Relaxed structures: Pmmn CuTe(001) on I41/amd BaCu2O2(112)

4 cells of CuTe(001) on 1 of BaCu2O2(112), with [100] along [11-1]; the film is strained by +1.0% and +0.6% in the plane and −1.0% along its normal. The learned potential PET-MAD placed the film on the substrate, for up to three pairs of terminations. DFT then relaxed up to 6 Å on each side of the interface, with the rest of the substrate held and the rest of the film rigid, and the same atoms of each slab alone.

The interface (12 Ba, 40 Cu, 24 O and 16 Te atoms), relaxed in r2SCAN+rVV10:
92
Lattice="6.4295 0 0 0 8.0507 0 0 0 44.8" pbc="T T F"
O 2.097 3.774 7.017
Cu 0.6 4.772 6.958
O 5.758 6.007 7.099
Ba 3.591 5.542 8.116
Cu 1.831 2.728 8.434
Ba 0.251 7.869 8.385
Cu 6.06 3.548 8.687
Cu 3.141 0.823 10.019
O 1.629 1.827 10.003
O 4.842 3.99 10.028
O 4.72 7.975 9.994
O 1.451 6.064 10.073
Cu 6.22 5.235 10.404
Ba 5.963 1.958 11.55
Ba 2.744 4.033 11.518
Cu 4.451 6.958 11.501
Cu 1.253 7.082 11.56
O 0.904 0 13.061
Cu 2.431 1.006 13.126
Cu 5.646 5.032 13.126
O 4.119 6.038 13.061
O 3.958 2.013 13.191
O 0.743 4.025 13.191
Ba 5.298 0 14.695
Cu 0.476 3.019 14.695
Cu 3.691 3.019 14.695
Ba 2.084 6.038 14.695
O 0.21 2.013 16.2
O 3.425 4.025 16.2
O 3.263 0 16.329
Cu 1.737 1.006 16.265
Cu 4.951 5.032 16.265
O 0.048 6.038 16.329
Ba 4.604 2.013 17.834
Ba 1.389 4.025 17.834
Cu 2.997 7.044 17.834
Cu 6.211 7.044 17.834
O 5.945 0 19.338
O 2.73 6.038 19.338
Cu 1.042 1.006 19.403
Cu 4.257 5.032 19.403
O 2.569 2.013 19.468
O 5.783 4.025 19.468
Cu 5.626 2.947 20.926
Ba 3.885 0.023 20.957
Cu 2.238 3.017 20.956
Ba 0.724 6.095 21.009
O 5.33 1.806 22.289
O 2.028 4.116 22.401
Cu 3.694 4.857 22.419
Cu 0.517 0.948 22.629
O 5.34 5.525 22.726
O 1.974 7.828 22.732
Cu 4.773 6.782 23.889
Ba 3.382 2.157 23.998
Ba 0.426 4.245 24.388
O 0.958 1.767 24.531
Cu 2.269 7.366 24.576
O 4.245 0.034 24.998
Cu 5.993 0.708 25.014
Te 2.2 6.568 27.074
Te 5.414 2.526 27.248
Te 5.424 6.453 27.229
Te 2.231 2.568 27.307
Cu 2.21 0.484 28.817
Cu 5.444 0.471 28.838
Cu 5.439 4.542 28.944
Cu 2.224 4.577 28.873
Cu 0.614 6.539 29.35
Cu 0.562 2.517 29.421
Cu 3.873 2.545 29.425
Cu 3.826 6.555 29.366
Te 0.625 0.477 30.975
Te 3.807 0.513 30.968
Te 0.64 4.548 31.015
Te 3.796 4.576 31.024
Te 2.213 2.54 34.128
Te 5.428 2.54 34.128
Te 2.213 6.566 34.128
Te 5.428 6.566 34.128
Cu 2.225 0.528 35.764
Cu 5.44 0.528 35.764
Cu 2.225 4.553 35.764
Cu 5.44 4.553 35.764
Cu 0.612 2.532 36.281
Cu 3.826 2.532 36.281
Cu 0.612 6.558 36.281
Cu 3.826 6.558 36.281
Te 0.608 0.52 37.926
Te 3.823 0.52 37.926
Te 0.608 4.545 37.926
Te 3.823 4.545 37.926

The strained slab of Pmmn CuTe(001) alone (16 Cu and 16 Te atoms), relaxed in r2SCAN+rVV10:
32
Lattice="6.4295 0 0 0 8.0507 0 0 0 24" pbc="T T F"
Te 2.241 2.533 6.673
Te 5.455 2.533 6.674
Te 2.241 6.558 6.673
Te 5.455 6.559 6.674
Cu 2.238 0.521 8.302
Cu 5.458 0.521 8.303
Cu 2.239 4.546 8.303
Cu 5.457 4.546 8.303
Cu 0.633 2.534 8.816
Cu 3.847 2.533 8.815
Cu 0.634 6.559 8.816
Cu 3.845 6.559 8.815
Te 0.634 0.521 10.44
Te 3.849 0.521 10.437
Te 0.633 4.547 10.439
Te 3.848 4.546 10.438
Te 2.246 2.54 13.52
Te 5.46 2.54 13.52
Te 2.246 6.566 13.52
Te 5.46 6.566 13.52
Cu 2.257 0.528 15.156
Cu 5.472 0.528 15.156
Cu 2.257 4.553 15.156
Cu 5.472 4.553 15.156
Cu 0.644 2.532 15.673
Cu 3.858 2.532 15.673
Cu 0.644 6.558 15.673
Cu 3.858 6.558 15.673
Te 0.64 0.52 17.319
Te 3.855 0.52 17.319
Te 0.64 4.545 17.319
Te 3.855 4.545 17.319
